Relaxed structures from a DFT study of a free-standing (111) film of 5 cation layers cut from polar orthorhombic (Pca21) Hf0.5Zr0.5O2; polar axis c, Hf and Zr in alternate planes, with 1 × (O replaced by 2 Cl) on each face per 45 Å² cell

They can include metastable forms, forms that only their symmetry keeps from distorting, and reference structures, such as a clean host or a free molecule. Many lattices were held, and may come from another functional. Learned potentials proposed many of the starting structures, and made any amorphous part.

A film (4 Cl, 10 Hf, 38 O and 10 Zr atoms), relaxed in r2SCAN+rVV10:
62
Lattice="7.1419 0 0 3.5415 6.3552 0 0 0 30.6" pbc="T T F"
Cl 8.613 3.439 6.987
Cl 4.885 6.198 7.31
O 8.687 5.871 8.334
O 3.668 2.546 8.544
Zr 3.336 4.719 8.905
O 6.873 2.503 9.004
Zr 1.816 1.763 9.093
Hf 5.208 1.342 9.228
Hf 7.17 4.618 9.248
O 3.29 0.285 9.814
O 5.147 4.473 9.789
O 8.985 3.753 9.924
O 6.743 0.065 10.154
O 1.589 1.556 11.128
O 4.752 1.982 11.092
O 7.176 4.573 11.359
Zr 3.449 0.482 11.985
Zr 5.333 3.718 12.03
O 3.372 4.482 12.025
Hf 7.158 0.273 12.171
Hf 8.803 3.402 12.153
O 6.947 2.288 12.745
O 5.204 0.031 12.829
O 5.38 5.799 12.752
O 2.921 2.092 13.205
O 8.246 4.05 14.005
O 5.116 3.528 14.07
O 7.197 0.216 14.381
O 3.379 0.133 14.917
Zr 7.025 2.464 14.904
Zr 8.9 5.721 15.006
Hf 5.21 5.405 15.099
Hf 3.534 2.271 15.189
O 5.385 1.465 15.719
O 3.342 4.287 15.736
O 1.589 2.054 15.833
O 6.511 4.091 16.125
O 4.741 6.014 16.973
O 8.686 5.596 17.069
O 3.585 2.179 17.367
O 6.908 2.139 17.908
Zr 3.437 4.471 17.892
Hf 5.206 1.076 18.039
Zr 1.718 1.378 18.099
Hf 7.085 4.279 18.078
O 8.898 3.506 18.515
O 6.829 6.246 18.711
O 5.151 3.924 18.791
O 10.295 6.193 19.063
O 4.708 1.548 19.931
O 1.776 1.434 20.204
O 7.105 4.2 20.311
O 3.299 3.981 20.736
Zr 3.415 0.014 20.829
Zr 5.236 3.302 20.87
Hf 10.57 6.353 21.035
Hf 8.63 3.286 21.324
O 6.791 1.953 21.543
O 8.743 5.7 21.531
O 5.215 5.475 21.562
Cl 3.598 1.819 22.7
Cl 8.119 3.67 23.613

A film (4 Cl, 10 Hf, 38 O and 10 Zr atoms), relaxed in r2SCAN+rVV10:
62
Lattice="7.1419 0 0 3.5415 6.3552 0 0 0 30.6" pbc="T T F"
Cl 5.793 4.356 7.022
Cl 8.703 5.958 7.334
O 0.967 0.282 8.14
O 3.673 2.606 8.35
Zr 3.665 4.911 8.794
Zr 1.856 1.762 9.034
O 6.942 2.567 9.071
Hf 5.223 1.532 9.181
Hf 7.123 4.626 9.197
O 9.021 3.924 9.572
O 3.474 0.291 9.694
O 5.171 4.536 9.981
O 6.387 0.048 10.158
O 1.611 1.525 11.034
O 4.674 2.098 11.015
O 7.243 4.581 11.345
Zr 3.483 0.472 11.897
Zr 5.378 3.738 12.045
O 3.355 4.496 12.025
Hf 7.126 0.249 12.101
Hf 8.828 3.391 12.09
O 6.952 2.281 12.672
O 5.401 5.812 12.695
O 5.191 0.116 12.837
O 2.921 2.066 13.155
O 8.267 4.041 13.934
O 5.125 3.528 14.057
O 7.206 0.205 14.32
O 3.387 0.127 14.918
Zr 7.041 2.451 14.85
Zr 8.907 5.713 14.969
Hf 3.543 2.258 15.141
Hf 5.217 5.412 15.072
O 5.405 1.461 15.678
O 3.345 4.28 15.699
O 1.595 2.045 15.786
O 6.543 4.084 16.076
O 4.747 6.008 16.939
O 8.702 5.595 17.035
O 3.595 2.173 17.324
O 6.921 2.134 17.875
Zr 3.444 4.465 17.855
Hf 5.218 1.075 17.999
Hf 7.096 4.275 18.034
Zr 1.73 1.375 18.066
O 8.907 3.5 18.475
O 5.164 3.916 18.748
O 6.837 6.241 18.672
O 10.308 6.189 19.027
O 4.719 1.543 19.893
O 1.79 1.432 20.168
O 7.118 4.197 20.271
O 3.31 3.977 20.693
Zr 3.428 0.01 20.79
Zr 5.249 3.299 20.829
Hf 10.581 6.349 20.998
Hf 8.642 3.284 21.288
O 6.804 1.951 21.504
O 5.227 5.47 21.523
O 8.755 5.694 21.495
Cl 3.613 1.817 22.661
Cl 8.132 3.664 23.578

A film (4 Cl, 10 Hf, 38 O and 10 Zr atoms), relaxed in r2SCAN+rVV10:
62
Lattice="7.1419 0 0 3.5415 6.3552 0 0 0 30.5" pbc="T T F"
Cl 5.735 4.89 7.019
Cl 3.568 2.482 7.396
O 0.297 0.467 8.142
O 8.678 5.641 8.081
Zr 3.481 4.911 8.736
Hf 5.413 1.15 9.046
Zr 1.644 1.645 9.035
O 6.821 2.669 8.973
Hf 7.164 4.674 9.121
O 3.356 0.386 9.55
O 9.118 3.633 9.656
O 5.061 4.689 9.907
O 9.825 6.279 10.316
O 4.679 2.081 10.788
O 1.48 1.403 10.992
O 7.254 4.612 11.219
Zr 3.504 0.475 11.788
Zr 5.341 3.706 11.898
Hf 8.811 3.357 11.999
O 3.347 4.465 12.059
Hf 7.159 0.213 12.165
O 6.939 2.286 12.59
O 5.449 5.771 12.673
O 5.156 0.163 12.822
O 2.9 2.027 13.038
O 8.242 4.049 13.829
O 5.11 3.484 13.95
O 7.201 0.202 14.28
Zr 7.018 2.456 14.772
O 3.365 0.129 14.896
Zr 8.872 5.698 14.904
Hf 5.217 5.371 14.977
Hf 3.537 2.245 15.051
O 5.397 1.451 15.611
O 3.338 4.27 15.605
O 1.582 2.071 15.695
O 6.531 4.076 15.994
O 4.733 6.002 16.844
O 8.691 5.577 16.96
O 3.585 2.169 17.231
O 6.913 2.129 17.792
Zr 3.439 4.458 17.762
Hf 5.209 1.068 17.913
Zr 1.722 1.364 17.969
Hf 7.093 4.264 17.961
O 8.904 3.491 18.4
O 6.828 6.235 18.582
O 5.154 3.912 18.662
O 10.295 6.18 18.938
O 4.702 1.543 19.802
O 1.776 1.419 20.076
O 7.107 4.188 20.182
O 3.303 3.972 20.618
Zr 3.417 0.004 20.701
Zr 5.239 3.29 20.745
Hf 10.574 6.338 20.908
Hf 8.633 3.271 21.192
O 6.791 1.94 21.413
O 5.22 5.462 21.437
O 8.744 5.691 21.401
Cl 3.598 1.804 22.573
Cl 8.119 3.657 23.481

A film (4 Cl, 10 Hf, 38 O and 10 Zr atoms), relaxed in r2SCAN+rVV10:
62
Lattice="7.1419 0 0 3.5415 6.3552 0 0 0 30.5" pbc="T T F"
Cl 5.777 4.337 6.98
Cl 8.687 5.932 7.293
O 0.956 0.262 8.097
O 3.655 2.59 8.311
Zr 3.65 4.897 8.758
Zr 1.842 1.744 8.991
O 6.932 2.55 9.017
Hf 5.212 1.515 9.131
Hf 7.106 4.608 9.156
O 9.004 3.908 9.545
O 3.462 0.274 9.656
O 5.161 4.514 9.935
O 6.38 0.036 10.111
O 1.592 1.515 10.991
O 4.681 2.075 10.968
O 7.217 4.561 11.308
Zr 3.472 0.46 11.857
Hf 8.817 3.385 12.029
Zr 5.355 3.721 12.002
O 3.348 4.486 11.963
Hf 7.109 0.245 12.062
O 5.379 5.81 12.643
O 6.939 2.27 12.656
O 5.183 0.08 12.779
O 2.946 2.079 13.081
O 8.302 4.008 13.888
O 5.115 3.548 14.025
O 7.173 0.174 14.296
O 3.386 0.138 14.775
Zr 7.027 2.468 14.85
Zr 8.861 5.7 14.916
Hf 5.23 5.425 14.989
Hf 3.517 2.263 15.072
O 5.356 1.471 15.597
O 1.599 1.96 15.701
O 3.317 4.284 15.679
O 6.643 4.155 15.986
O 4.94 5.923 16.9
O 8.656 5.66 17.02
O 3.539 2.135 17.295
O 6.903 2.208 17.581
Zr 3.396 4.471 17.777
Hf 5.226 1.159 17.915
Zr 1.594 1.358 17.982
Hf 7.049 4.348 18.023
O 8.853 3.512 18.368
O 5.125 3.813 18.627
O 10.494 6.302 18.734
O 6.866 6.349 18.818
O 5.357 1.478 19.916
O 1.373 1.512 20.114
O 7.058 3.951 20.234
O 3.279 4.331 20.287
Hf 6.947 0.07 20.741
Zr 5.091 3.405 20.719
Zr 3.367 0.24 20.855
Hf 8.843 3.413 21.183
O 5.186 5.559 21.403
O 8.64 5.683 21.365
O 3.462 2.144 21.501
Cl 6.646 1.975 22.521
Cl 9.169 3.784 23.52

A film (4 Cl, 10 Hf, 38 O and 10 Zr atoms), relaxed in r2SCAN+rVV10:
62
Lattice="7.1419 0 0 3.5415 6.3552 0 0 0 31" pbc="T T F"
Cl 2.813 4.215 7.005
Cl 5.463 5.927 7.966
O 3.461 2.296 9.134
O 6.911 2.472 9.07
O 8.58 5.875 9.05
Zr 3.27 4.574 9.344
Hf 5.223 1.442 9.61
Zr 1.609 1.565 9.765
Hf 7.002 4.62 9.795
O 8.807 3.676 10.273
O 5.075 3.997 10.253
O 7.156 0.137 10.382
O 3.055 0.138 10.594
O 5.191 1.597 11.595
O 1.481 1.681 11.801
O 6.988 4.336 11.908
O 3.331 4.483 12.132
Hf 6.972 0.318 12.496
Zr 5.127 3.543 12.52
Zr 3.365 0.377 12.604
Hf 8.759 3.56 12.631
O 8.68 5.875 13.143
O 5.159 5.831 13.164
O 3.392 2.266 13.422
O 6.835 2.22 13.451
O 5.114 3.727 14.613
O 8.719 3.703 14.645
O 3.363 0.123 14.935
O 6.953 0.094 14.892
Hf 3.369 2.446 15.518
Zr 6.917 2.406 15.479
Hf 5.117 5.584 15.484
Zr 8.71 5.625 15.521
O 1.582 1.552 16.066
O 5.133 1.581 16.11
O 3.376 4.303 16.387
O 6.91 4.327 16.357
O 8.795 5.81 17.549
O 5.095 5.765 17.58
O 3.327 2.2 17.837
O 6.949 2.156 17.858
Zr 1.58 1.299 18.397
Hf 6.869 4.47 18.371
Hf 5.115 1.357 18.505
Zr 3.36 4.488 18.48
O 5.155 3.548 18.871
O 8.641 3.695 19.093
O 7.006 6.35 19.2
O 6.896 0.078 19.406
O 1.891 1.538 20.407
O 4.932 1.538 20.619
O 3.411 4.034 20.749
O 6.822 4.355 20.728
Zr 3.336 0.111 21.237
Hf 8.626 3.41 21.207
Hf 6.863 0.233 21.391
Zr 5.216 3.456 21.655
O 8.717 5.559 21.932
O 5.026 5.735 21.866
O 7.049 2.155 21.95
Cl 3.023 2.103 23.035
Cl 5.67 3.815 23.995
